Relaxed structures: InAs/Al0.5Ga0.5As0.3125Sb0.6875 on GaSb(001)

Each layer is strained to the substrate's lattice, and an alloy is one quasirandom cell.

Bulk Al0.5Ga0.5As0.3125Sb0.6875, strained in its (001) plane (8 Al, 5 As, 8 Ga and 11 Sb atoms), relaxed in r2SCAN+rVV10:
32
Lattice="8.6394 0 0 0 8.6394 0 0 0 11.7417" pbc="T T T"
Al 0.127 0.01 0.835
Ga 0.003 4.307 0.757
Ga 4.317 4.322 0.8
Ga 4.2 8.635 0.853
As 2.144 0.015 2.297
Sb 6.487 0.006 2.283
Sb 2.139 4.314 2.276
Sb 6.502 4.301 2.282
Ga 2.15 2.083 3.737
Ga 2.073 6.567 3.676
Ga 6.581 6.46 3.769
Al 6.484 2.166 3.864
As 0.037 2.158 5.141
As 4.279 2.173 5.127
As 0.04 6.478 5.139
Sb 4.295 6.479 5.132
Al 0.017 -0.001 6.431
Al 4.308 0.115 6.511
Al 0.114 4.314 6.49
Ga 4.206 4.235 6.566
Sb 2.143 0.004 8.008
Sb 6.5 0.016 7.982
As 2.141 4.307 7.974
Sb 6.484 4.299 7.976
Al 2.146 2.275 9.424
Ga 2.163 6.373 9.416
Al 6.487 2.149 9.543
Al 6.472 6.485 9.509
Sb 0.038 2.159 11.013
Sb 4.278 2.16 11.029
Sb 0.039 6.474 11.005
Sb 4.277 6.475 11.02

A superlattice of the two layers (10 Al, 33 As, 14 Ga, 24 In and 15 Sb atoms), relaxed in r2SCAN:
96
Lattice="8.6394 0 0 0 8.6394 0 0 0 35.8042" pbc="T T T"
In 0.021 4.309 0.641
In 0.001 0.009 0.69
In 4.297 4.232 0.722
In 4.318 0.08 0.77
As 2.139 0.016 2.25
As 6.501 0.018 2.245
As 2.138 4.299 2.234
As 6.5 4.3 2.192
In 2.157 6.475 3.745
In 6.482 6.468 3.733
In 2.138 2.161 3.783
In 6.502 2.17 3.77
As 4.323 2.163 5.275
As 8.636 2.163 5.316
As 4.323 6.474 5.264
As 8.636 6.474 5.273
In -0.001 4.328 6.818
In 4.321 4.321 6.803
In 4.322 8.636 6.797
In 8.637 8.629 6.813
As 2.164 4.322 8.332
As 6.476 4.322 8.332
As 2.164 8.635 8.331
As 6.476 8.635 8.332
In 2.161 2.161 9.857
In 6.479 2.16 9.853
In 2.162 6.476 9.861
In 6.479 6.478 9.857
As 4.323 2.163 11.38
As 8.637 2.164 11.381
As 4.323 6.474 11.38
As 8.637 6.474 11.382
In 4.331 4.321 12.912
In 8.63 4.319 12.918
In 0.001 8.638 12.899
In 4.321 8.636 12.893
As 2.165 4.322 14.422
As 2.165 8.635 14.412
As 6.476 8.634 14.417
As 6.476 4.322 14.469
In 2.174 2.155 15.929
In 2.162 6.481 15.942
In 6.468 2.132 15.963
In 6.478 6.505 15.979
As 0.019 2.133 17.455
As 4.303 2.138 17.506
As 0.019 6.502 17.499
As 4.3 6.503 17.506
Ga 0.006 4.295 18.727
Al 0.093 0.022 18.819
Ga 4.316 4.323 18.78
Ga 4.232 8.637 18.881
As 2.131 0.019 20.27
Sb 6.499 0.016 20.314
Sb 2.137 4.311 20.259
Sb 6.505 4.297 20.267
Ga 2.145 2.08 21.729
Ga 2.07 6.571 21.665
Ga 6.587 6.456 21.768
Al 6.486 2.175 21.874
As 4.275 2.175 23.133
As 0.044 6.477 23.145
Sb 4.294 6.478 23.13
As 0.04 2.163 23.153
Al 0.019 0.001 24.444
Al 4.306 0.115 24.518
Al 0.114 4.316 24.507
Ga 4.203 4.237 24.575
Sb 2.145 0.005 26.025
Sb 6.499 0.017 25.999
As 2.141 4.307 25.991
Sb 6.483 4.301 25.994
Al 2.147 2.279 27.446
Ga 2.163 6.37 27.44
Al 6.473 6.486 27.533
Al 6.489 2.152 27.567
Sb 0.042 2.168 29.042
Sb 0.041 6.472 29.035
Sb 4.275 6.472 29.048
Sb 4.276 2.167 29.056
Al 0.135 0.014 30.602
Ga 0.001 4.31 30.55
Ga 4.318 4.324 30.588
Ga 4.193 8.636 30.618
Sb 6.49 0.014 32.024
As 2.144 0.017 32.083
Sb 2.139 4.314 32.082
Sb 6.499 4.303 32.087
Ga 6.59 6.498 33.541
Ga 2.065 6.577 33.486
Ga 2.154 2.075 33.555
Al 6.474 2.134 33.646
As 0.012 2.132 34.91
As 4.299 2.13 34.919
As 0.02 6.508 34.921
Sb 4.312 6.5 34.913
